Relaxed structures: Pnnm FeP2(101) on F-43m BeTe(100)

1 cell of FeP2(101) on 2 of BeTe(100), with [010] along [001]; the film is strained by +0.5% and +0.4% in the plane and +0.0% along its normal. The learned potential PET-MAD placed the film on the substrate, for up to three pairs of terminations. DFT then relaxed up to 6 Å on each side of the interface, with the rest of the substrate held and the rest of the film rigid, and the same atoms of each slab alone.

The interface (14 Be, 20 Fe, 40 P and 14 Te atoms), relaxed in r2SCAN+rVV10:
88
Lattice="3.9915 3.9915 0 -3.9915 3.9915 0 0 0 56" pbc="T T F"
Te -1.991 3.789 7.431
Te 1.998 4.192 7.433
Be -1.915 5.987 7.676
Be 0.003 0.01 8.896
Be 0.004 3.984 8.898
Te -0.015 5.99 10.345
Te 0.015 1.995 10.354
Be -1.996 1.996 11.751
Be 1.996 1.996 11.751
Te -1.996 3.992 13.163
Te 1.996 3.992 13.163
Be 0 0 14.574
Be 0 3.991 14.574
Te 0 1.996 15.985
Te 0 5.987 15.985
Be -1.996 1.996 17.396
Be 1.996 1.996 17.396
Te -1.996 3.992 18.807
Te 1.996 3.992 18.807
Be 0.002 3.99 20.207
Be 0 7.979 20.221
Te -0.016 2.005 21.624
Te 0.015 5.974 21.625
Be -2.005 5.951 22.997
Be 1.998 5.979 23.091
Te 2.249 3.923 24.401
Te -1.941 4.015 24.427
Be 0.149 4.468 25.321
P 0.484 6.025 26.621
P -0.482 0.889 26.835
Fe -2.519 4 27.014
Fe 1.547 3.996 27.042
P -0.501 3.078 27.316
P -1.567 5.998 27.385
P 1.451 5.065 28.938
P -3.549 4.008 29.019
Fe -1.549 3.067 29.347
Fe 2.416 3.063 29.395
P 0.444 2.123 29.799
P -0.624 5.073 29.767
P -2.616 3.077 31.346
P 2.407 4.131 31.338
Fe -0.631 2.137 31.745
Fe -0.631 6.128 31.745
P 0.323 4.135 32.15
P -2.633 5.178 32.148
P -1.692 2.158 33.713
P -0.655 7.191 33.711
Fe 0.299 1.207 34.119
Fe 0.299 5.198 34.119
P 1.253 3.205 34.524
P -1.703 4.248 34.522
P -0.762 1.228 36.088
P 0.275 6.261 36.086
Fe -2.762 4.269 36.494
Fe 1.229 4.268 36.494
P 2.183 2.275 36.899
P -0.773 3.318 36.897
P 0.168 0.298 38.463
P 1.205 5.331 38.461
Fe -1.832 3.339 38.869
Fe 2.159 3.338 38.869
P 0.157 2.388 39.272
P -0.878 5.336 39.274
P -2.893 3.359 40.837
P 2.135 4.401 40.836
Fe -0.902 2.409 41.244
Fe -0.903 6.399 41.244
P 1.087 1.458 41.647
P 0.052 4.406 41.649
P -1.963 2.429 43.212
P 3.065 3.471 43.211
Fe 0.028 1.479 43.619
Fe 0.027 5.469 43.619
P 0.982 3.476 44.023
P -1.974 4.519 44.022
P -1.037 1.487 45.579
P 0.021 6.536 45.579
Fe -3.051 4.548 45.96
Fe 0.954 4.556 45.96
P 1.914 2.56 46.365
P -1.054 3.588 46.362
P -0.086 0.526 48.121
P 0.986 5.591 48.118
Fe -2.043 3.63 48.257
Fe 1.875 3.557 48.258
P -0.1 2.726 48.597
P -1.208 5.606 48.595

The strained slab of Pnnm FeP2(101) alone (20 Fe and 40 P atoms), relaxed in r2SCAN+rVV10:
60
Lattice="3.9915 3.9915 0 -3.9915 3.9915 0 0 0 35.84" pbc="T T F"
P -0.528 0.956 6.965
P 0.58 6.054 6.965
Fe -2.58 4.027 7.298
Fe 1.499 4.114 7.298
P -0.538 3.136 7.523
P -1.601 6.064 7.523
P -3.567 4.051 9.226
P 1.475 5.102 9.226
Fe -1.553 3.103 9.609
Fe 2.424 3.087 9.608
P 0.426 2.16 10.014
P -0.625 5.1 10.015
P -2.623 3.119 11.577
P 2.408 4.157 11.576
Fe -0.636 2.171 11.985
Fe -0.636 6.161 11.984
P 0.318 4.169 12.389
P -2.638 5.211 12.387
P -1.697 2.192 13.953
P -0.66 7.224 13.951
Fe 0.294 1.241 14.359
Fe 0.294 5.231 14.359
P 1.248 3.239 14.764
P -1.708 4.281 14.762
P -0.767 1.262 16.328
P 0.27 6.294 16.326
Fe -2.767 4.302 16.734
Fe 1.224 4.301 16.734
P 2.178 2.308 17.139
P -0.778 3.351 17.137
P 0.163 0.332 18.703
P 1.2 5.364 18.701
Fe -1.837 3.372 19.109
Fe 2.154 3.371 19.109
P 0.152 2.421 19.512
P -0.883 5.37 19.514
P -2.898 3.393 21.077
P 2.13 4.434 21.076
Fe -0.907 2.442 21.484
Fe -0.908 6.433 21.484
P 1.082 1.491 21.887
P 0.047 4.44 21.889
P -1.968 2.463 23.452
P 3.06 3.504 23.45
Fe 0.023 1.512 23.858
Fe 0.022 5.503 23.858
P 0.977 3.51 24.263
P -1.979 4.553 24.261
P -1.042 1.52 25.819
P 0.016 6.569 25.819
Fe -3.056 4.582 26.2
Fe 0.949 4.59 26.2
P 1.909 2.594 26.605
P -1.059 3.622 26.602
P -0.091 0.56 28.36
P 0.981 5.624 28.358
Fe 1.87 3.591 28.498
Fe -2.048 3.664 28.497
P -0.105 2.759 28.836
P -1.214 5.639 28.835

The interface (14 Be, 20 Fe, 40 P and 14 Te atoms), relaxed in r2SCAN+rVV10:
88
Lattice="3.9915 3.9915 0 -3.9915 3.9915 0 0 0 56" pbc="T T F"
Te -1.99 3.984 6.631
Be -3.439 3.992 8.389
Be -0.546 3.994 8.396
Te 0 1.996 9.641
Te 0.002 5.991 9.643
Be 1.996 2.022 11.066
Be 1.996 5.963 11.067
Te -1.996 3.992 12.469
Te 1.996 3.992 12.469
Be 0 0 13.88
Be 0 3.991 13.88
Te 0 1.996 15.291
Te 0 5.987 15.291
Be -1.996 1.996 16.703
Be 1.996 1.996 16.703
Te -1.996 3.992 18.114
Te 1.996 3.992 18.114
Be 0 0 19.525
Be 0 3.991 19.525
Te -0.005 1.993 20.908
Te 0.02 5.975 20.957
Be -2.029 5.953 22.299
Be -1.943 1.986 22.369
Te 2.06 3.913 23.725
Te -1.972 4.013 23.782
Be 0.114 4.152 25.142
Be 0.053 7.709 25.261
Te -0.184 1.963 26.013
P 0.64 4.471 27.236
P -0.371 7.199 27.425
Fe -2.335 2.376 27.779
Fe 1.588 2.376 27.856
P -1.412 4.405 28.091
P -0.32 1.285 28.428
P 1.579 3.391 29.783
P 0.587 6.328 29.768
Fe -1.424 5.384 30.178
Fe 2.537 5.393 30.227
P -0.504 3.404 30.594
P -3.405 4.42 30.628
P -1.451 6.452 32.144
P 1.488 5.401 32.185
Fe -0.501 4.459 32.569
Fe 3.491 4.46 32.569
P 0.453 2.466 32.973
P -2.502 3.509 32.972
P 2.43 4.481 34.537
P -0.525 5.522 34.535
Fe 0.429 3.529 34.943
Fe 0.429 7.522 34.943
P 1.383 1.536 35.348
P -1.572 2.579 35.346
P 3.36 3.551 36.912
P 0.405 4.592 36.91
Fe 1.359 2.599 37.318
Fe 1.359 6.592 37.318
P -0.643 1.649 37.721
P -1.678 4.598 37.723
P 1.335 3.662 39.285
P 0.298 6.612 39.287
Fe -1.702 5.66 39.693
Fe 2.289 5.662 39.693
P 0.288 0.719 40.096
P -0.748 3.668 40.098
P 2.265 2.732 41.66
P 1.228 5.682 41.661
Fe -0.772 4.731 42.068
Fe 3.219 4.732 42.068
P 0.182 2.738 42.472
P -2.774 3.78 42.471
P 2.158 4.752 44.036
P -0.796 5.793 44.034
Fe 0.157 3.801 44.442
Fe 0.158 7.793 44.442
P 1.112 1.808 44.847
P -1.844 2.85 44.845
P 3.084 3.809 46.403
P 0.151 4.867 46.403
Fe 1.084 2.888 46.784
Fe 1.071 6.871 46.784
P -0.924 1.919 47.186
P -1.947 4.883 47.189
P 1.117 3.922 48.942
P 0.044 6.841 48.944
Fe -1.913 1.962 49.081
Fe -1.986 5.88 49.082
P 0.03 1.057 49.42
P -1.078 3.937 49.419
